Relaxed surfaces of BiGa9As6Ge2 (C2)

Miller indices refer to the conventional cell with roughly a = 37.1 Å, b = 5.7 Å, c = 8.1 Å, beta = 95.2°. A slab's termination, or an adsorbate's site, needn't be the most stable one. Unless it was free, the lattice is the bulk crystal's, which may come from another functional.

A (51-1) slab (36 As, 6 Bi, 54 Ga and 12 Ge atoms), relaxed in r2SCAN with the first 36 atoms held:
108
Lattice="9.9383 0 0 0.6497 21.3948 0 0 0 24.8973" pbc="T T F"
Ga 7.504 7.348 11.249
As 9.968 7.254 11.344
Ga 4.184 9.615 11.289
As 6.668 9.631 11.291
Ga 0.929 11.937 11.288
Ge 3.399 11.947 11.285
Bi 3.358 4.785 11.423
Ga 7.666 14.204 11.41
Ge 10.165 14.338 11.352
Ga 7.488 0.012 11.516
As 6.647 2.344 11.549
Ga 4.599 16.641 11.501
Ge 7.104 16.653 11.537
Ga 4.188 2.214 11.572
Ga 0.693 4.909 11.643
Ga 1.486 19.02 11.557
Ge 3.947 19.031 11.584
As 0.663 21.359 11.597
Ga 0.907 8.534 13.257
As 3.367 8.461 13.339
Ga 7.546 10.736 13.313
As 10.005 10.815 13.311
Ga 4.262 13.122 13.269
Bi 6.687 5.977 13.43
As 6.731 13.068 13.371
Ga 1.11 15.528 13.372
As 3.577 15.478 13.399
As 10.42 17.892 13.495
Ga 7.969 17.974 13.478
As 7.246 20.315 13.547
Ga 0.866 1.167 13.597
As 3.334 1.166 13.593
Ga 7.515 3.41 13.598
As 9.977 3.515 13.558
Ga 4.024 6.114 13.649
Ga 4.788 20.226 13.576
Ge 6.992 9.643 6.8
Bi 6.68 2.56 6.925
As 3.489 4.873 7.109
As 0.244 7.332 7.076
As 0.094 0.158 7.293
As 3.941 19.312 7.254
Ge 10.286 14.327 7.618
Ga 1.197 5.243 7.728
Ga 7.821 7.501 7.671
Ga 4.775 9.57 7.714
Ga 7.711 0.285 7.92
Ga 4.191 2.685 7.89
Ge 3.513 11.678 7.861
Ga 1.146 12.077 7.965
Ga 7.938 14.543 8.029
Ge 7.003 16.74 7.956
Ga 4.639 17.197 8.027
Ga 1.646 19.452 7.951
Ga 7.449 10.56 9.115
Ga 4.259 6.031 9.155
Ga 0.924 8.283 9.24
As 6.719 6.01 9.303
As 3.405 8.329 9.335
Bi 9.918 3.56 9.42
As 9.924 10.577 9.442
Ga 4.432 13.261 9.375
Ga 1.238 15.646 9.437
Ga 0.835 0.994 9.521
As 3.303 1.125 9.539
Ga 7.216 3.578 9.451
As 6.836 12.975 9.469
As 3.662 15.564 9.515
As 0.575 17.975 9.536
Ga 4.719 20.157 9.523
As 7.217 20.304 9.537
Ga 8.093 18.052 9.608
Ge 9.998 14.31 15.23
As 3.328 11.954 15.255
Ge 6.888 16.699 15.321
Ga 4.161 9.64 15.396
As 6.646 9.601 15.356
Ga 0.832 11.978 15.375
Ga 7.513 14.261 15.414
Bi 10.024 7.197 15.491
Ga 4.368 16.542 15.508
Ge 3.835 19.034 15.522
As 6.637 2.29 15.594
Ga 4.152 2.37 15.607
As 3.309 4.729 15.565
Ga 1.309 18.931 15.621
Ge 0.659 21.348 15.57
Ga 0.837 4.584 15.667
Ga 7.346 7.261 15.748
Ga 8.111 21.317 15.67
Ga 4.447 13.421 16.825
Ga 1.238 15.753 16.82
Ga 7.701 11.178 16.875
Ga 8.041 18.127 16.94
Ga 1.038 1.469 17.127
Ga 7.745 3.874 17.074
Ga 4.406 6.213 17.147
Ga 4.91 20.56 17.079
Ga 1.095 8.986 17.202
As 10.022 11.12 17.584
As 6.743 13.277 17.552
As 3.541 15.523 17.574
As 10.35 17.867 17.645
As 3.403 1.356 17.717
As 7.234 20.274 17.713
As 10.044 3.635 17.805
As 6.732 5.997 17.771
Bi 3.663 8.691 17.951

A (001) slab (24 As, 4 Bi, 36 Ga and 8 Ge atoms), relaxed in r2SCAN with the first 34 atoms held:
72
Lattice="5.7128 0 0 2.8564 18.44 0 0 0 30.2159" pbc="T T F"
Ge 2.895 6.645 11.569
Ga 1.471 4.646 11.754
As 2.901 2.612 11.893
Ga 1.76 0.442 12.047
As 5.768 16.718 12.2
Ga 4.288 14.737 12.356
As 5.772 12.769 12.543
Ga 4.33 10.806 12.814
Ge 5.765 8.794 13.281
Ga 4.313 6.78 13.588
As 5.762 4.789 13.766
Ga 4.288 2.861 13.912
Bi 5.734 0.581 14.078
Ga 7.144 16.741 14.243
As 2.906 14.813 14.389
Ga 7.169 12.823 14.567
Ge 2.909 10.809 14.874
Ga 1.473 8.796 15.341
As 2.916 6.833 15.612
Ga 1.431 4.866 15.799
As 2.912 2.884 15.955
Ga 1.76 0.721 16.108
As 5.757 16.99 16.262
Ga 4.328 14.956 16.402
Ge 5.751 12.957 16.587
Ga 4.319 10.966 16.94
As 5.755 9.018 17.32
Ga 4.286 7.078 17.655
As 5.764 5.095 17.83
Ga 4.3 3.159 17.976
Bi 5.731 0.872 18.133
Ga 7.157 17.025 18.291
As 2.908 15.09 18.436
Ga 7.142 13.107 18.612
As 3.123 6.035 7.282
As 3.179 2.185 7.59
As 5.985 16.409 7.92
Ga 1.844 4.092 8.139
Ga 1.516 7.465 8.102
Ge 6.06 12.471 8.059
Ga 2.08 0.113 8.271
Ga 4.741 14.456 8.709
Ga 4.597 10.923 9.156
As 5.569 8.521 9.306
Ga 4.251 6.4 9.55
As 5.755 4.432 9.726
Ga 4.249 2.486 9.82
Bi 0.049 0.262 9.949
Ga 7.102 16.465 10.117
As 2.897 14.547 10.34
Ga 7.061 12.588 10.39
As 2.845 10.628 10.847
Ga 1.469 8.62 11.26
As 2.875 11.154 18.923
Ga 1.512 9.147 19.311
Ge 2.952 7.202 19.695
Ga 1.5 5.209 19.917
As 2.889 3.136 20.003
As 5.715 17.333 20.303
Ga 1.575 1.038 20.359
Ga 4.192 15.384 20.514
As 5.558 13.363 20.55
Ga 4.44 11.175 20.867
Ga 4.806 7.18 21.292
Ge 6 9.425 21.509
Ga 4.715 3.309 21.607
Ga 7.509 17.334 21.949
Ge 2.2 10.901 22.007
As 6.023 5.28 22.115
Ga 7.385 13.388 22.089
As 2.983 15.333 22.687
Bi 0.226 1.159 22.774

A (910) slab (48 As, 8 Bi, 72 Ga and 16 Ge atoms), relaxed in r2SCAN with the first 54 atoms held:
144
Lattice="8.1322 0 0 -1.3183 31.6099 0 0 0 27.7796" pbc="T T F"
Ge 6.606 8.183 12.829
Ge 4.745 11.693 12.802
As 2.747 15.166 12.77
As 6.804 15.176 12.78
As 0.719 18.691 12.794
As 4.78 18.689 12.772
As 6.155 1.194 12.889
As 4.295 4.727 12.89
Ge 0.208 4.757 12.949
As 2.519 8.229 12.876
As 0.659 11.735 12.897
Bi 2.748 22.303 12.869
Bi 6.814 22.3 12.871
Ge 2.069 1.269 12.96
As 0.715 25.874 12.997
As 4.777 25.854 12.988
As 2.748 29.385 13.008
As 6.824 29.379 12.995
Ga 2.754 17.486 13.496
Ga 6.812 17.5 13.495
Ga 6.768 10.546 13.635
Ga 2.714 10.564 13.615
Ga 4.786 14.019 13.606
Ga 0.705 14.092 13.64
Ga 6.284 3.517 13.658
Ga 4.535 7.041 13.657
Ga 4.79 28.215 13.743
Ga 0.045 0.111 13.777
Ga 4.1 0.136 13.766
Ga 2.279 3.605 13.763
Ga 0.53 7.112 13.774
Ga 0.709 28.223 13.823
Ga 0.717 20.889 13.888
Ga 4.779 20.883 13.878
Ga 2.741 24.801 13.901
Ga 6.816 24.807 13.889
Ge 4.745 7.047 16.126
As 2.747 10.52 16.094
As 6.804 10.53 16.104
As 0.719 14.045 16.118
As 4.78 14.043 16.096
As 4.295 0.081 16.215
Ge 6.606 3.537 16.153
As 2.519 3.583 16.201
As 0.659 7.089 16.221
Bi 2.748 17.657 16.194
Bi 6.814 17.654 16.195
As 4.836 28.157 16.214
Ge 0.208 0.111 16.274
As 0.715 21.228 16.321
As 4.777 21.208 16.312
As 2.748 24.739 16.332
As 6.824 24.733 16.319
Ge 0.751 28.233 16.284
Ga 0.403 28.381 7.656
Ga 4.443 28.579 7.755
As 7.31 2.045 8.944
As 3.324 8.848 8.942
As 1.432 12.349 8.909
As 5.189 5.351 8.959
As -0.176 16.178 9.176
As 6.365 19.405 9.205
As 2.327 19.47 9.227
As 4.171 23.184 9.257
Bi 2.423 26.732 9.338
Bi 6.469 26.73 9.293
As 0.397 30.231 9.53
Ga 7.313 4.381 9.637
Ga 5.367 7.696 9.59
Ga 3.464 11.196 9.565
Ga 1.641 14.661 9.614
Ga 1.222 1.014 9.732
As 4.485 30.306 9.662
Ga 6.034 21.712 9.762
Ga 0.295 18.458 10.245
Ga 2.377 21.714 10.206
Ga 4.34 18.554 10.313
Ga 6.203 14.965 10.41
Ge 3.718 15.749 10.418
As 0.04 22.857 10.363
Ga 5.674 1.034 10.483
Ga 1.707 7.906 10.542
Ge 7.372 8.778 10.534
Ga -0.145 11.376 10.54
Ge 5.499 12.259 10.486
Ga 3.531 4.491 10.576
Ga 0.351 25.338 10.606
Ga 4.482 25.253 10.55
Ga 2.46 29.212 10.574
Ga 6.538 29.188 10.566
As 3.225 1.957 10.66
Ge 1.119 5.391 10.671
Ga 0.495 2.442 16.94
Ga 2.714 5.935 16.864
Ga 6.753 5.886 16.852
Ga 4.782 9.365 16.936
Ga 4.568 2.432 16.956
Ga 0.692 9.449 16.977
Ga 2.791 12.851 16.966
Ga 6.772 12.851 16.96
Ga 4.79 23.562 16.965
Ga 2.769 27.113 17.001
Ga 4.999 30.52 16.971
Ga 0.932 30.566 16.955
Ga 0.721 23.561 17.099
Ga 6.888 27.096 17.085
Ga 0.718 16.231 17.201
Ga 4.783 16.217 17.191
Ga 2.718 20.125 17.207
Ga 6.836 20.137 17.229
Ge 4.466 2.491 19.55
As 2.527 6.005 19.496
As 6.632 5.985 19.479
As 4.668 9.558 19.464
As 0.6 9.761 19.503
As 4.839 23.484 19.533
Ge 5.064 30.57 19.548
As 0.41 2.407 19.557
Ga 2.567 8.406 19.632
Ga 6.753 8.389 19.622
Ge 0.814 23.45 19.645
As 2.885 27.021 19.598
As 0.968 30.533 19.576
Bi 6.312 12.539 19.732
Bi 3.235 12.554 19.736
As 0.709 16.515 19.674
As 4.797 16.471 19.714
As 2.682 19.87 19.707
As 6.989 19.911 19.737
Ge 6.992 27.023 19.66
Ga 0.51 4.768 19.845
Ga 4.845 18.88 19.797
Ga 6.437 1.29 19.932
Ga 4.558 4.82 19.858
Ga 2.704 15.149 19.887
Ga 6.865 15.124 19.899
Ga 2.822 22.225 19.91
Ga 6.889 22.283 19.935
Ga 0.843 25.792 19.939
Ga 2.478 1.284 19.971
Ga 4.954 25.875 19.97
Ga -1.104 29.361 19.958
Ga 3.045 29.408 19.964
Ga 0.759 18.685 21.255
